Relaxed structures from a DFT study of Hf on Ru's site at the coherent twin boundary on (10-12) in Ru (P63/mmc)

They can include metastable forms and reference structures, such as a clean host or a free molecule. Learned potentials proposed many of the starting structures, and made any amorphous part.

A guest at one site (HfRu263), relaxed in r2SCAN:
264
Lattice="8.1128 -6.3332 0 8.1128 6.3332 0 0 0 34.8499" pbc="T T T"
Ru 8.113 5.879 0.441
Ru 2.697 -0.394 0.461
Ru 5.408 -0.389 0.462
Ru 8.113 -0.411 0.462
Ru 10.818 -0.389 0.462
Ru 13.528 -0.394 0.461
Ru 5.355 -4.154 0.986
Ru 10.87 -4.154 0.986
Hf 8.113 -4.144 0.984
Ru 5.408 2.191 0.976
Ru 8.113 2.18 0.978
Ru 10.817 2.191 0.976
Ru 4.051 -2.133 2.029
Ru 6.726 -2.088 2.049
Ru 9.499 -2.088 2.049
Ru 12.175 -2.133 2.029
Ru 6.764 4.186 2.018
Ru 9.462 4.186 2.018
Ru 1.385 0.424 2.59
Ru 14.84 0.424 2.59
Ru 4.053 0.457 2.565
Ru 6.77 0.476 2.565
Ru 9.456 0.476 2.565
Ru 12.173 0.457 2.565
Ru 5.419 -3.857 3.617
Ru 10.806 -3.857 3.617
Ru 5.404 2.473 3.624
Ru 8.113 2.475 3.62
Ru 10.821 2.473 3.624
Ru 8.113 -3.847 3.686
Ru 2.699 -1.276 4.127
Ru 5.402 -1.267 4.138
Ru 8.113 -1.274 4.107
Ru 10.823 -1.267 4.138
Ru 13.526 -1.276 4.127
Ru 8.113 5.067 4.116
Ru 1.354 0.724 5.208
Ru 4.052 0.724 5.2
Ru 6.759 0.723 5.197
Ru 9.466 0.723 5.197
Ru 12.173 0.724 5.2
Ru 14.872 0.724 5.208
Ru 4.057 -3.029 5.727
Ru 12.169 -3.029 5.727
Ru 6.76 3.3 5.731
Ru 9.466 3.3 5.731
Ru 6.749 -3.021 5.751
Ru 9.477 -3.021 5.751
Ru 2.705 -1.041 6.706
Ru 5.407 -1.029 6.698
Ru 8.113 -1.029 6.7
Ru 10.819 -1.029 6.698
Ru 13.521 -1.041 6.706
Ru 8.113 5.297 6.698
Ru 8.113 -4.633 7.345
Ru 2.704 1.693 7.345
Ru 5.408 1.701 7.341
Ru 8.113 1.685 7.328
Ru 10.817 1.701 7.341
Ru 13.521 1.693 7.345
Ru 1.35 -0.155 8.647
Ru 4.06 -0.155 8.649
Ru 6.755 -0.154 8.65
Ru 9.471 -0.154 8.65
Ru 12.166 -0.155 8.649
Ru 14.876 -0.155 8.647
Ru 4.056 -2.743 8.65
Ru 6.76 -2.743 8.654
Ru 9.465 -2.743 8.654
Ru 12.169 -2.743 8.65
Ru 6.761 3.589 8.652
Ru 9.464 3.589 8.652
Ru 8.113 -4.636 9.96
Ru 2.703 1.695 9.961
Ru 5.409 1.698 9.956
Ru 8.113 1.691 9.96
Ru 10.817 1.698 9.956
Ru 13.523 1.695 9.961
Ru 2.704 -1.034 10.596
Ru 5.408 -1.034 10.599
Ru 8.113 -1.031 10.595
Ru 10.817 -1.034 10.599
Ru 13.521 -1.034 10.596
Ru 8.113 5.301 10.598
Ru 4.056 -3.031 11.565
Ru 6.761 -3.03 11.566
Ru 9.465 -3.03 11.566
Ru 12.169 -3.031 11.565
Ru 6.761 3.303 11.564
Ru 9.464 3.303 11.564
Ru 1.352 0.721 12.097
Ru 4.056 0.721 12.096
Ru 6.761 0.722 12.097
Ru 9.465 0.722 12.097
Ru 12.169 0.721 12.096
Ru 14.873 0.721 12.097
Ru 2.704 -1.269 13.173
Ru 5.409 -1.269 13.174
Ru 8.113 -1.269 13.174
Ru 10.817 -1.269 13.174
Ru 13.521 -1.269 13.173
Ru 8.113 5.064 13.174
Ru 5.408 -3.859 13.669
Ru 8.113 -3.858 13.668
Ru 10.817 -3.859 13.669
Ru 5.409 2.475 13.668
Ru 8.113 2.475 13.668
Ru 10.817 2.475 13.668
Ru 1.352 0.456 14.725
Ru 4.056 0.456 14.725
Ru 6.761 0.456 14.725
Ru 9.465 0.456 14.725
Ru 12.169 0.456 14.725
Ru 14.873 0.456 14.725
Ru 4.056 -2.137 15.265
Ru 6.761 -2.137 15.265
Ru 9.465 -2.137 15.265
Ru 12.169 -2.137 15.265
Ru 6.761 4.196 15.265
Ru 9.465 4.196 15.265
Ru 5.408 -4.145 16.301
Ru 8.113 -4.146 16.302
Ru 10.817 -4.145 16.301
Ru 5.409 2.188 16.301
Ru 8.113 2.188 16.301
Ru 10.817 2.188 16.301
Ru 2.704 -0.396 16.82
Ru 5.409 -0.396 16.82
Ru 8.113 -0.396 16.82
Ru 10.817 -0.396 16.82
Ru 13.521 -0.396 16.82
Ru 8.113 5.937 16.819
Ru 4.056 -2.416 17.886
Ru 6.761 -2.417 17.886
Ru 9.465 -2.417 17.886
Ru 12.169 -2.416 17.886
Ru 6.761 3.917 17.886
Ru 9.465 3.917 17.886
Ru 6.761 -5.001 18.404
Ru 9.465 -5.001 18.404
Ru 4.056 1.332 18.404
Ru 6.761 1.332 18.404
Ru 9.465 1.332 18.404
Ru 12.169 1.332 18.404
Ru 2.704 -0.676 19.441
Ru 5.409 -0.676 19.441
Ru 8.113 -0.676 19.441
Ru 10.817 -0.676 19.441
Ru 13.521 -0.676 19.441
Ru 8.113 5.657 19.441
Ru 5.408 -3.269 19.981
Ru 8.113 -3.269 19.981
Ru 10.817 -3.269 19.981
Ru 5.409 3.064 19.981
Ru 8.113 3.064 19.981
Ru 10.817 3.064 19.981
Ru 1.352 1.045 21.038
Ru 4.057 1.045 21.038
Ru 6.76 1.045 21.037
Ru 9.465 1.045 21.037
Ru 12.169 1.045 21.038
Ru 14.874 1.045 21.038
Ru 4.056 -1.544 21.532
Ru 6.761 -1.545 21.531
Ru 9.465 -1.545 21.531
Ru 12.169 -1.544 21.532
Ru 6.761 4.789 21.532
Ru 9.465 4.789 21.532
Ru 5.409 -3.535 22.61
Ru 8.113 -3.534 22.609
Ru 10.817 -3.535 22.61
Ru 5.408 2.799 22.609
Ru 8.113 2.798 22.61
Ru 10.817 2.799 22.609
Ru 8.113 -6.116 23.14
Ru 2.704 0.217 23.139
Ru 5.409 0.217 23.14
Ru 8.113 0.217 23.139
Ru 10.817 0.217 23.14
Ru 13.521 0.217 23.139
Ru 4.057 -1.78 24.109
Ru 6.76 -1.78 24.108
Ru 9.465 -1.78 24.108
Ru 12.169 -1.78 24.109
Ru 6.76 4.553 24.108
Ru 9.465 4.553 24.108
Ru 6.76 -4.511 24.749
Ru 9.465 -4.511 24.749
Ru 4.056 1.822 24.749
Ru 6.761 1.822 24.748
Ru 9.465 1.822 24.748
Ru 12.169 1.822 24.749
Ru 5.409 -2.66 26.056
Ru 8.113 -2.658 26.056
Ru 10.817 -2.66 26.056
Ru 2.704 -0.07 26.06
Ru 5.409 -0.072 26.055
Ru 8.113 -0.067 26.062
Ru 10.816 -0.072 26.055
Ru 13.522 -0.07 26.06
Ru 5.41 3.673 26.056
Ru 8.113 3.673 26.056
Ru 10.816 3.673 26.056
Ru 8.113 6.262 26.055
Ru 6.761 -4.512 27.365
Ru 9.464 -4.512 27.365
Ru 4.058 1.822 27.365
Ru 6.761 1.821 27.364
Ru 9.464 1.821 27.364
Ru 12.168 1.822 27.365
Ru 4.055 -1.786 28.003
Ru 6.761 -1.785 28.006
Ru 9.465 -1.785 28.006
Ru 12.17 -1.786 28.003
Ru 6.762 4.548 28.005
Ru 9.464 4.548 28.005
Ru 8.113 -6.118 28.975
Ru 2.708 0.213 28.967
Ru 5.409 0.211 28.975
Ru 8.113 0.215 28.971
Ru 10.817 0.211 28.975
Ru 13.518 0.213 28.967
Ru 5.409 -3.534 29.501
Ru 8.113 -3.538 29.508
Ru 10.816 -3.534 29.501
Ru 5.409 2.791 29.507
Ru 8.113 2.802 29.513
Ru 10.817 2.791 29.507
Ru 4.056 -1.549 30.576
Ru 6.761 -1.547 30.584
Ru 9.465 -1.547 30.584
Ru 12.17 -1.549 30.576
Ru 6.761 4.785 30.584
Ru 9.465 4.785 30.584
Ru 1.349 1.039 31.059
Ru 4.059 1.037 31.079
Ru 6.758 1.042 31.075
Ru 9.467 1.042 31.075
Ru 12.167 1.037 31.079
Ru 14.877 1.039 31.059
Ru 5.405 -3.276 32.128
Ru 8.113 -3.277 32.149
Ru 10.82 -3.276 32.128
Ru 5.408 3.061 32.144
Ru 8.113 3.058 32.135
Ru 10.817 3.061 32.144
Ru 2.712 -0.695 32.67
Ru 5.404 -0.677 32.676
Ru 8.113 -0.683 32.681
Ru 10.822 -0.677 32.676
Ru 13.514 -0.695 32.67
Ru 8.113 5.663 32.687
Ru 6.732 -5.025 33.67
Ru 9.494 -5.025 33.67
Ru 4.057 1.326 33.712
Ru 6.764 1.324 33.717
Ru 9.461 1.324 33.717
Ru 12.169 1.326 33.712
Ru 4.059 -2.42 34.242
Ru 6.742 -2.384 34.208
Ru 9.484 -2.384 34.208
Ru 12.166 -2.42 34.242
Ru 6.757 3.9 34.229
Ru 9.469 3.9 34.229

A guest at one site (HfRu263), relaxed in r2SCAN:
264
Lattice="8.1128 -6.3332 0 8.1128 6.3332 0 0 0 34.8499" pbc="T T T"
Ru 2.705 -0.401 0.465
Ru 5.353 -0.392 0.454
Hf 8.113 -0.399 0.459
Ru 10.873 -0.392 0.454
Ru 13.521 -0.401 0.465
Ru 8.113 5.94 0.463
Ru 5.406 -4.154 0.979
Ru 10.819 -4.154 0.979
Ru 8.113 -4.137 0.98
Ru 5.417 2.182 0.982
Ru 8.113 2.249 0.999
Ru 10.809 2.182 0.982
Ru 4.058 -2.138 2.018
Ru 12.167 -2.138 2.018
Ru 6.754 4.21 2.035
Ru 9.471 4.21 2.035
Ru 6.74 -2.177 2.055
Ru 9.485 -2.177 2.055
Ru 1.347 0.462 2.565
Ru 4.055 0.459 2.571
Ru 6.728 0.482 2.612
Ru 9.498 0.482 2.612
Ru 12.17 0.459 2.571
Ru 14.879 0.462 2.565
Ru 5.405 -3.859 3.628
Ru 8.113 -3.852 3.624
Ru 10.821 -3.859 3.628
Ru 5.399 2.491 3.633
Ru 8.113 2.464 3.614
Ru 10.826 2.491 3.633
Ru 2.705 -1.266 4.114
Ru 5.406 -1.264 4.128
Ru 8.113 -1.26 4.107
Ru 10.82 -1.264 4.128
Ru 13.521 -1.266 4.114
Ru 8.113 5.067 4.12
Ru 1.355 0.719 5.204
Ru 4.055 0.726 5.201
Ru 6.761 0.722 5.219
Ru 9.464 0.722 5.219
Ru 12.171 0.726 5.201
Ru 14.871 0.719 5.204
Ru 4.056 -3.029 5.739
Ru 6.762 -3.03 5.731
Ru 9.464 -3.03 5.731
Ru 12.17 -3.029 5.739
Ru 6.758 3.303 5.729
Ru 9.468 3.303 5.729
Ru 2.704 -1.029 6.698
Ru 5.407 -1.039 6.704
Ru 8.113 -1.03 6.694
Ru 10.818 -1.039 6.704
Ru 13.521 -1.029 6.698
Ru 8.113 5.293 6.694
Ru 8.113 -4.632 7.341
Ru 2.703 1.698 7.339
Ru 5.406 1.703 7.345
Ru 8.113 1.698 7.337
Ru 10.82 1.703 7.345
Ru 13.522 1.698 7.339
Ru 1.349 -0.154 8.647
Ru 4.058 -0.155 8.648
Ru 6.76 -0.155 8.648
Ru 9.465 -0.155 8.648
Ru 12.168 -0.155 8.648
Ru 14.877 -0.154 8.647
Ru 4.058 -2.743 8.656
Ru 6.76 -2.744 8.651
Ru 9.466 -2.744 8.651
Ru 12.168 -2.743 8.656
Ru 6.76 3.591 8.656
Ru 9.466 3.591 8.656
Ru 8.113 -4.637 9.954
Ru 2.704 1.694 9.96
Ru 5.409 1.696 9.958
Ru 8.113 1.695 9.956
Ru 10.817 1.696 9.958
Ru 13.522 1.694 9.96
Ru 2.703 -1.033 10.595
Ru 5.409 -1.033 10.596
Ru 8.113 -1.034 10.596
Ru 10.817 -1.033 10.596
Ru 13.522 -1.033 10.595
Ru 8.113 5.299 10.596
Ru 4.056 -3.031 11.564
Ru 6.76 -3.031 11.565
Ru 9.465 -3.031 11.565
Ru 12.169 -3.031 11.564
Ru 6.761 3.302 11.564
Ru 9.465 3.302 11.564
Ru 1.352 0.721 12.096
Ru 4.056 0.721 12.096
Ru 6.761 0.72 12.096
Ru 9.465 0.72 12.096
Ru 12.169 0.721 12.096
Ru 14.874 0.721 12.096
Ru 2.704 -1.27 13.173
Ru 5.409 -1.27 13.173
Ru 8.113 -1.27 13.174
Ru 10.817 -1.27 13.173
Ru 13.521 -1.27 13.173
Ru 8.113 5.063 13.173
Ru 5.409 -3.859 13.668
Ru 8.113 -3.859 13.667
Ru 10.817 -3.859 13.668
Ru 5.408 2.474 13.667
Ru 8.113 2.474 13.668
Ru 10.817 2.474 13.667
Ru 1.352 0.455 14.724
Ru 4.056 0.455 14.724
Ru 6.761 0.455 14.724
Ru 9.465 0.455 14.724
Ru 12.169 0.455 14.724
Ru 14.873 0.455 14.724
Ru 4.056 -2.138 15.264
Ru 6.761 -2.138 15.264
Ru 9.465 -2.138 15.264
Ru 12.169 -2.138 15.264
Ru 6.761 4.195 15.264
Ru 9.465 4.195 15.264
Ru 5.409 -4.147 16.301
Ru 8.113 -4.147 16.301
Ru 10.817 -4.147 16.301
Ru 5.409 2.186 16.301
Ru 8.113 2.187 16.3
Ru 10.817 2.186 16.301
Ru 2.704 -0.398 16.82
Ru 5.408 -0.398 16.819
Ru 8.113 -0.398 16.82
Ru 10.817 -0.398 16.819
Ru 13.521 -0.398 16.82
Ru 8.113 5.935 16.819
Ru 4.057 -2.418 17.885
Ru 6.761 -2.418 17.885
Ru 9.465 -2.418 17.885
Ru 12.169 -2.418 17.885
Ru 6.761 3.915 17.885
Ru 9.465 3.915 17.885
Ru 6.761 -5.003 18.404
Ru 9.465 -5.003 18.404
Ru 4.056 1.331 18.404
Ru 6.761 1.331 18.404
Ru 9.465 1.331 18.404
Ru 12.169 1.331 18.404
Ru 2.704 -0.678 19.44
Ru 5.409 -0.678 19.441
Ru 8.113 -0.678 19.44
Ru 10.817 -0.678 19.441
Ru 13.521 -0.678 19.44
Ru 8.113 5.655 19.441
Ru 5.408 -3.271 19.981
Ru 8.113 -3.271 19.981
Ru 10.817 -3.271 19.981
Ru 5.408 3.062 19.981
Ru 8.113 3.062 19.981
Ru 10.817 3.062 19.981
Ru 1.352 1.043 21.037
Ru 4.056 1.043 21.037
Ru 6.761 1.043 21.037
Ru 9.465 1.043 21.037
Ru 12.169 1.043 21.037
Ru 14.874 1.043 21.037
Ru 4.056 -1.546 21.531
Ru 6.761 -1.546 21.532
Ru 9.465 -1.546 21.532
Ru 12.169 -1.546 21.531
Ru 6.761 4.787 21.531
Ru 9.465 4.787 21.531
Ru 5.409 -3.537 22.609
Ru 8.113 -3.536 22.609
Ru 10.817 -3.537 22.609
Ru 5.408 2.797 22.609
Ru 8.113 2.797 22.609
Ru 10.817 2.797 22.609
Ru 8.113 -6.118 23.141
Ru 2.705 0.215 23.14
Ru 5.409 0.216 23.14
Ru 8.113 0.216 23.14
Ru 10.817 0.216 23.14
Ru 13.521 0.215 23.14
Ru 4.057 -1.782 24.108
Ru 6.761 -1.781 24.108
Ru 9.465 -1.781 24.108
Ru 12.169 -1.782 24.108
Ru 6.761 4.551 24.108
Ru 9.465 4.551 24.108
Ru 6.759 -4.512 24.747
Ru 9.467 -4.512 24.747
Ru 4.056 1.822 24.747
Ru 6.76 1.822 24.748
Ru 9.465 1.822 24.748
Ru 12.169 1.822 24.747
Ru 8.113 6.261 26.049
Ru 5.409 -2.66 26.056
Ru 8.113 -2.663 26.055
Ru 10.817 -2.66 26.056
Ru 2.704 -0.07 26.059
Ru 5.409 -0.071 26.055
Ru 8.113 -0.073 26.056
Ru 10.817 -0.071 26.055
Ru 13.521 -0.07 26.059
Ru 5.409 3.674 26.057
Ru 8.113 3.674 26.057
Ru 10.817 3.674 26.057
Ru 6.76 -4.516 27.363
Ru 9.466 -4.516 27.363
Ru 4.056 1.822 27.365
Ru 6.761 1.821 27.364
Ru 9.465 1.821 27.364
Ru 12.169 1.822 27.365
Ru 4.056 -1.784 28.007
Ru 6.761 -1.781 28
Ru 9.464 -1.781 28
Ru 12.169 -1.784 28.007
Ru 6.763 4.554 28.004
Ru 9.463 4.554 28.004
Ru 8.113 -6.11 28.985
Ru 2.703 0.214 28.972
Ru 5.408 0.217 28.968
Ru 8.113 0.215 28.971
Ru 10.818 0.217 28.968
Ru 13.523 0.214 28.972
Ru 5.408 -3.537 29.507
Ru 8.113 -3.537 29.504
Ru 10.818 -3.537 29.507
Ru 5.407 2.8 29.5
Ru 8.113 2.798 29.509
Ru 10.818 2.8 29.5
Ru 6.748 -1.556 30.571
Ru 9.478 -1.556 30.571
Ru 4.056 -1.549 30.588
Ru 12.17 -1.549 30.588
Ru 6.759 4.789 30.581
Ru 9.467 4.789 30.581
Ru 1.352 1.044 31.081
Ru 4.059 1.038 31.077
Ru 6.757 1.04 31.07
Ru 9.468 1.04 31.07
Ru 12.166 1.038 31.077
Ru 14.874 1.044 31.081
Ru 5.4 -3.275 32.119
Ru 8.113 -3.262 32.148
Ru 10.825 -3.275 32.119
Ru 5.413 3.066 32.132
Ru 8.113 3.058 32.142
Ru 10.813 3.066 32.132
Ru 8.113 -0.687 32.616
Ru 2.707 -0.678 32.677
Ru 5.416 -0.682 32.687
Ru 10.809 -0.682 32.687
Ru 13.519 -0.678 32.677
Ru 8.113 5.652 32.681
Ru 6.77 -5.024 33.717
Ru 9.456 -5.024 33.717
Ru 4.058 1.327 33.72
Ru 12.168 1.327 33.72
Ru 6.727 1.359 33.692
Ru 9.498 1.359 33.692
Ru 6.732 -2.465 34.213
Ru 9.494 -2.465 34.213
Ru 4.052 -2.423 34.232
Ru 12.174 -2.423 34.232
Ru 6.764 3.922 34.245
Ru 9.462 3.922 34.245
